Relaxed surfaces of CsAlTe2 (C2/c)

Miller indices refer to the conventional cell with roughly a = 8.1 Å, b = 13.2 Å, c = 6.5 Å, beta = 114.1°. A slab's termination, or an adsorbate's site, needn't be the most stable one. Unless it was free, the lattice is the bulk crystal's, which may come from another functional.

A (110) slab (4 Al, 4 Cs and 8 Te atoms), relaxed in r2SCAN+rVV10:
16
Lattice="6.5396 0 0 1.6679 7.5849 0 0 0 27.5323" pbc="T T F"
Te 4.859 1.048 8.521
Cs 4.852 5.025 8.492
Te 1.583 3.679 9.95
Al 6.528 1.654 10.44
Al 3.248 1.716 10.478
Te 3.32 7.329 11.146
Te 4.921 2.385 12.391
Cs 6.59 5.957 12.933
Cs 1.618 1.628 14.599
Te 3.287 5.2 15.141
Te 4.888 0.256 16.386
Al 1.68 5.931 17.092
Al 4.96 5.869 17.055
Te 6.625 3.906 17.582
Cs 3.356 2.56 19.04
Te 3.348 6.537 19.011

A (010) slab (4 Al, 4 Cs and 8 Te atoms), relaxed in r2SCAN+rVV10:
16
Lattice="6.5396 0 0 -3.2038 7.3849 0 0 0 26.5986" pbc="T T F"
Cs 4.905 0 8.263
Te 1.68 2.275 8.475
Te -1.614 5.11 8.475
Al 0.033 3.692 9.936
Al 3.303 3.692 9.969
Te 4.953 2.286 11.454
Te 1.652 5.099 11.454
Cs 1.635 0 11.792
Cs 0.033 3.692 14.806
Te 3.254 1.407 15.145
Te 3.352 5.978 15.145
Al 4.905 0 16.63
Al 1.635 0 16.662
Te -0.012 1.417 18.123
Te 0.078 5.968 18.123
Cs 3.303 3.692 18.336

A (22-1) slab (8 Al, 8 Cs and 16 Te atoms), relaxed in r2SCAN+rVV10:
32
Lattice="7.7661 0 0 1.4187 12.1433 0 0 0 28.2151" pbc="T T F"
Te 5.406 6.267 8.545
Al 4.808 8.645 8.677
Te 6.265 10.744 8.784
Te 1.561 1.669 8.935
Cs 1.51 5.748 8.985
Cs 5.4 2.512 9.191
Te 2.418 9.454 9.174
Al 3.938 11.507 9.761
Al 1.792 2.045 11.523
Te 3.322 4.085 12.157
Cs 8.043 10.97 12.335
Te 7.832 7.034 12.411
Te 4.178 11.903 12.357
Te 7.253 2.696 12.608
Cs 3.996 7.897 12.558
Al 1.025 4.731 13.229
Al 8.16 7.413 14.986
Te 1.932 9.447 15.607
Cs 5.189 4.246 15.657
Te 1.353 5.11 15.804
Te 5.007 0.241 15.859
Cs 1.142 1.173 15.88
Te 5.863 8.058 16.058
Al 7.393 10.098 16.692
Al 5.246 0.636 18.454
Te 6.767 2.689 19.041
Cs 3.785 9.631 19.025
Cs 7.675 6.395 19.23
Te 7.624 10.475 19.28
Te 2.92 1.4 19.431
Al 4.377 3.499 19.538
Te 3.779 5.877 19.671

A (111) slab (6 Al, 6 Cs and 12 Te atoms), relaxed in r2SCAN+rVV10:
24
Lattice="7.7661 0 0 2.134 10.9699 0 0 0 25.7917" pbc="T T F"
Te 3.791 2.963 8.223
Al 5.881 1.562 8.6
Te 8.116 10.087 8.599
Cs 1.584 6.417 8.71
Te 5.496 6.853 9.415
Cs 4.182 10.6 9.6
Te 7.595 3.063 9.8
Al 5.253 4.313 9.942
Al 4.628 6.835 11.892
Te 2.32 8.04 12.196
Te 4.329 4.271 12.401
Cs 5.923 0.434 12.47
Cs 8.205 4.732 13.322
Te 2.033 0.895 13.39
Te 6.176 8.096 13.595
Al 3.868 9.301 13.899
Al 1.109 0.853 15.849
Te 6.533 2.103 15.992
Cs 4.314 5.536 16.192
Te 3 9.282 16.377
Cs 6.911 9.719 17.082
Al 8.246 3.604 17.192
Te 8.146 6.049 17.192
Te 2.571 2.203 17.569

A (001) slab (6 Al, 6 Cs and 12 Te atoms), relaxed in r2SCAN+rVV10:
24
Lattice="7.7661 0 0 -3.5385 6.9131 0 0 0 33.0292" pbc="T T F"
Te 4.981 4.948 8.202
Cs 6.594 1.402 8.911
Al 3.125 3.975 9.447
Te 2.693 1.497 9.882
Te 1.652 5.262 11.133
Al 1.8 2.779 12.007
Cs -2.149 5.441 12.123
Te -0.517 1.947 12.89
Te 3.35 2.561 14.118
Al 1.024 1.731 15.005
Cs 1.677 6.096 15.027
Te -2.228 6.202 15.937
Te 0.108 3.031 17.092
Al 0.395 0.589 18.024
Cs 3.97 3.137 18.002
Te 2.296 6.672 18.911
Te 1.936 0.373 20.14
Cs 0.03 3.792 20.906
Al 3.846 6.454 21.023
Te 3.995 3.971 21.896
Te 6.492 0.823 23.147
Al 2.521 5.258 23.583
Cs 2.591 0.918 24.118
Te 0.665 4.285 24.827

A (33-2) slab (10 Al, 10 Cs and 20 Te atoms), relaxed in r2SCAN+rVV10:
40
Lattice="7.7661 0 0 -3.5242 19.1778 0 0 0 27.0838" pbc="T T F"
Te 0.363 14.36 8.391
Cs 4.228 13.796 8.457
Al -0.183 16.727 8.664
Te 1.27 18.82 8.991
Te -2.585 17.481 9.232
Te 1.537 2.626 9.811
Al 2.497 0.197 10.139
Cs 5.375 3.324 10.254
Te 5.31 7.127 10.259
Cs 1.409 6.527 10.712
Al 4.7 9.43 10.824
Te -1.612 11.502 11.225
Te 2.31 10.187 11.395
Te 2.914 14.469 12.064
Cs -0.938 15.264 12.286
Al 1.802 2.481 12.417
Al 3.857 12.047 12.417
Cs 3.149 18.387 12.504
Te 2.828 0.093 12.76
Te 3.317 4.359 13.461
Te -0.494 2.867 13.623
Te -0.005 7.133 14.323
Cs 3.917 8.017 14.579
Al 1.021 4.745 14.667
Al 3.208 14.357 14.667
Cs 0.237 11.14 14.798
Te 4.151 11.935 15.019
Te 4.755 16.217 15.689
Te 0.911 14.902 15.859
Al 2.365 16.974 16.26
Cs 1.415 0.699 16.371
Te 5.279 0.099 16.825
Cs 5.214 3.902 16.83
Al 0.326 7.029 16.945
Te 1.286 4.6 17.273
Te 1.884 8.923 17.852
Te 5.795 7.584 18.093
Al -0.518 9.676 18.42
Cs 2.837 12.608 18.626
Te -1.064 12.043 18.693

A (15-2) slab (12 Al, 12 Cs and 24 Te atoms), relaxed in r2SCAN+rVV10:
48
Lattice="11.1755 0 0 4.9769 13.9067 0 0 0 29.0409" pbc="T T F"
Te 6.862 13.299 7.806
Te 13.504 13.408 8.286
Al 10.967 0.137 8.797
Cs 2.784 3.061 8.895
Te 13.455 6.881 9.837
Cs 9.844 12.284 9.929
Te 6.564 3.012 10.239
Al 8.321 1.065 10.376
Te 8.925 7.155 10.379
Te 10.81 1.84 10.722
Cs 14.643 10.5 10.686
Al 11.382 7.683 10.878
Cs 5.232 6.183 12.15
Te 7.075 10.716 12.291
Te 3.333 1.123 12.35
Al 5.869 1.792 12.447
Al 8.783 8.731 12.476
Te 11.282 9.588 12.615
Te 12.55 13.709 12.559
Cs 9.238 4.306 12.972
Cs 5.048 13.769 14.112
Te 1.748 4.689 14.321
Te 3.831 9.002 14.388
Al 3.405 2.654 14.471
Al 6.375 9.596 14.57
Te 5.949 3.248 14.653
Te 8.032 7.561 14.72
Cs 9.708 12.388 14.929
Cs 11.718 7.944 16.069
Te 9.674 2.662 16.426
Te 13.382 12.447 16.482
Al 12.172 3.519 16.565
Al 3.911 10.458 16.593
Te 2.704 1.534 16.75
Te 6.447 11.127 16.691
Cs 4.548 6.067 16.891
Al 9.573 4.567 18.163
Te 10.145 10.41 18.319
Cs 6.312 1.75 18.355
Te 12.03 5.095 18.662
Al 12.634 11.185 18.665
Te 14.391 9.238 18.802
Cs 16.088 13.873 19.112
Te 7.501 5.369 19.204
Cs 6.996 9.189 20.146
Al 9.989 12.113 20.244
Te 12.428 12.749 20.754
Te 7.894 12.857 21.235

A (15-2) slab (18 Al, 18 Cs and 36 Te atoms), relaxed in r2SCAN+rVV10:
72
Lattice="11.1755 0 0 4.9769 13.9067 0 0 0 35.2173" pbc="T T F"
Te 6.939 13.363 7.742
Te 13.58 13.398 8.262
Al 11.041 0.124 8.784
Cs 2.835 3.073 8.884
Te 13.318 6.859 9.873
Cs 9.828 12.244 9.919
Te 6.669 3.003 10.244
Te 8.788 7.255 10.302
Al 8.388 1.024 10.373
Te 10.878 1.785 10.749
Cs 14.517 10.483 10.718
Al 11.244 7.706 10.872
Cs 5.113 6.088 12.163
Te 3.41 1.143 12.306
Te 6.939 10.786 12.297
Al 5.958 1.759 12.432
Al 8.629 8.777 12.433
Te 12.574 13.623 12.521
Te 11.152 9.527 12.697
Cs 9.367 4.389 12.934
Cs 5.039 13.833 14.156
Te 1.938 4.718 14.356
Te 3.653 8.971 14.368
Al 3.536 2.629 14.453
Al 6.195 9.593 14.526
Te 6.087 3.207 14.642
Te 7.852 7.56 14.631
Cs 9.61 12.335 14.913
Cs 11.44 7.779 16.235
Te 9.869 2.83 16.478
Al 14.898 10.44 16.543
Te 13.239 12.476 16.472
Al 12.408 3.484 16.57
Te 2.833 1.416 16.671
Te 6.27 11.06 16.702
Cs 4.768 6.127 16.936
Cs 6.494 1.654 18.281
Te 8.43 6.366 18.547
Te 9.97 10.628 18.515
Al 10.03 4.297 18.647
Te 12.57 4.952 18.74
Te 14.177 9.212 18.746
Al 12.517 11.249 18.675
Cs 10.998 0.003 18.983
Cs 6.63 9.354 20.305
Te 3.411 0.222 20.586
Te 5.175 4.574 20.575
Al 10.044 12.095 20.691
Al 7.726 5.152 20.765
Te 12.587 12.718 20.849
Te 9.325 3.064 20.861
Cs 11.201 7.855 21.061
Cs 1.896 3.393 22.283
Te 5.088 12.162 22.52
Te 3.665 8.066 22.697
Al 5.305 6.023 22.785
Al 7.611 12.911 22.785
Te 7.853 6.639 22.911
Te 9.3 10.903 22.92
Cs 6.15 1.694 23.054
Al 11.194 0.076 24.345
Te 11.56 5.997 24.468
Cs 12.898 11.206 24.499
Al 2.874 6.757 24.844
Te 2.475 0.527 24.915
Te 4.593 4.778 24.973
Te 9.12 0.923 25.344
Cs 6.412 9.445 25.298
Cs 8.427 4.709 26.333
Al 11.398 7.658 26.434
Te 13.835 8.291 26.955
Te 9.301 8.325 27.476

A (11-1) slab (6 Al, 6 Cs and 12 Te atoms), relaxed in r2SCAN+rVV10:
24
Lattice="7.7661 0 0 2.8232 7.5387 0 0 0 31.5252" pbc="T T F"
Te 2.379 0.443 8.335
Cs 9.071 7.354 8.331
Al 1.831 2.589 9.353
Te 7.206 3.22 10.083
Te 3.307 4.459 10.325
Al 8.779 4.651 11.616
Te 7.853 7.085 11.96
Cs 1.164 0.175 12.405
Cs 5.185 3.076 13.622
Te 9.08 3.801 14.086
Al 8.159 6.235 14.42
Te 5.842 6.378 15.645
Te 6.881 0.232 15.88
Al 4.564 0.375 17.105
Te 3.643 2.809 17.439
Cs 7.539 3.535 17.904
Cs 3.793 6.435 19.12
Te 7.694 7.064 19.566
Al 3.944 1.959 19.909
Te 1.65 2.152 21.201
Te 5.517 3.39 21.442
Al 3.126 4.021 22.172
Te 2.578 6.168 23.19
Cs 6.475 6.795 23.194

A (112) slab (10 Al, 10 Cs and 20 Te atoms), relaxed in r2SCAN+rVV10:
40
Lattice="7.7661 0 0 -2.0936 17.1892 0 0 0 27.7146" pbc="T T F"
Cs 2.833 2.537 8.212
Te -0.767 16.19 8.503
Te 6.738 2.789 8.905
Te 1.732 6.131 8.905
Al 7.204 0.304 9.325
Al 1.669 8.513 9.462
Te -0.42 9.961 9.457
Cs 5.563 6.444 9.979
Cs 5.295 13.258 10.441
Te 3.412 9.7 10.933
Al 5.938 2.289 11.385
Al 1.087 10.887 11.405
Te 3.699 16.835 11.372
Te 1.389 13.467 11.461
Te 3.636 3.351 11.95
Cs -0.122 16.967 12.41
Cs 1.646 6.603 12.999
Te -0.248 3.157 13.281
Te 0.161 10.321 13.804
Al 0.473 12.928 13.846
Al 5.199 4.261 13.869
Te 5.511 6.868 13.911
Te 5.92 14.032 14.434
Cs 4.026 10.586 14.716
Cs 5.794 0.222 15.305
Te 2.037 13.838 15.764
Te 1.974 0.354 16.343
Te 4.284 3.722 16.254
Al 4.586 6.302 16.31
Al -0.266 14.9 16.329
Te 2.26 7.49 16.782
Cs 0.378 3.931 17.274
Cs 0.109 10.745 17.736
Te 6.093 7.228 18.257
Al 4.003 8.676 18.253
Al -1.532 16.885 18.389
Te 3.94 11.058 18.81
Te -1.065 14.4 18.809
Te 6.44 0.999 19.212
Cs 2.839 14.652 19.503

A (13-1) slab (6 Al, 6 Cs and 12 Te atoms), relaxed in r2SCAN+rVV10:
24
Lattice="8.05 0 0 -0.1209 11.1749 0 0 0 25.9357" pbc="T T F"
Te 2.406 4.215 8.224
Cs 6.414 3.406 8.366
Te 2.661 8.774 8.653
Al 3.365 6.336 9.008
Te 6.525 10.77 9.629
Al 4.707 8.999 10.284
Te 5.55 6.504 10.361
Cs 2.189 1.227 10.616
Cs 0.577 8.122 11.818
Al 6.093 0.282 12.096
Te 5.382 2.803 12.16
Te 4.097 9.739 12.755
Te 1.23 4.461 13.18
Te 0.066 0.222 13.776
Al 7.404 2.743 13.839
Cs 4.75 6.078 14.118
Cs 3.258 1.798 15.32
Te 7.827 7.696 15.575
Al 0.62 5.201 15.651
Te 6.852 3.43 16.307
Al 1.961 7.864 16.928
Te 2.665 5.426 17.283
Cs 6.963 10.794 17.57
Te 2.92 9.985 17.711

A (26-1) slab (12 Al, 12 Cs and 24 Te atoms), relaxed in r2SCAN+rVV10:
48
Lattice="12.2258 0 0 -2.7036 13.5769 0 0 0 28.1907" pbc="T T F"
Cs 10.861 0.204 8.344
Te 4.235 13.29 8.386
Te -0.159 13.494 8.53
Al -0.709 11.105 9.317
Te 9.222 10.28 9.62
Al 2.067 12.662 9.697
Cs 3.876 3.405 10.148
Te 1.518 10.112 10.068
Te -0.084 3.294 10.36
Te 7.827 3.443 10.433
Cs 5.506 10.263 10.524
Al 7.359 0.873 10.697
Al 9.981 2.645 11.699
Cs 9.247 6.968 11.862
Te 9.522 0.072 11.973
Te 5.19 0.225 12.036
Te 5.106 6.695 12.205
Cs 1.197 0.048 12.353
Te 0.775 6.893 12.558
Al 0.387 4.319 12.73
Al 2.984 6.052 13.628
Te 2.624 3.46 13.831
Cs 2.073 10.36 14.015
Te 10.462 3.656 14.071
Te -1.841 10.135 14.119
Cs 6.548 3.432 14.175
Te 5.997 10.332 14.36
Al 5.637 7.74 14.563
Al 8.234 9.473 15.461
Te 7.846 6.899 15.632
Cs 10.128 0.167 15.838
Te 3.515 7.096 15.986
Te 1.802 0.143 16.218
Te 3.431 13.566 16.154
Cs -0.626 6.823 16.329
Al -1.36 11.147 16.492
Al 1.262 12.919 17.494
Cs 3.115 3.529 17.667
Te 0.794 10.349 17.758
Te 8.705 10.498 17.831
Cs 4.745 10.387 18.043
Te 7.103 3.68 18.122
Al 6.554 1.129 18.494
Te -0.601 3.511 18.57
Al 9.33 2.686 18.874
Te 8.78 0.297 19.661
Cs 0.463 0.011 19.847
Te 4.386 0.502 19.804
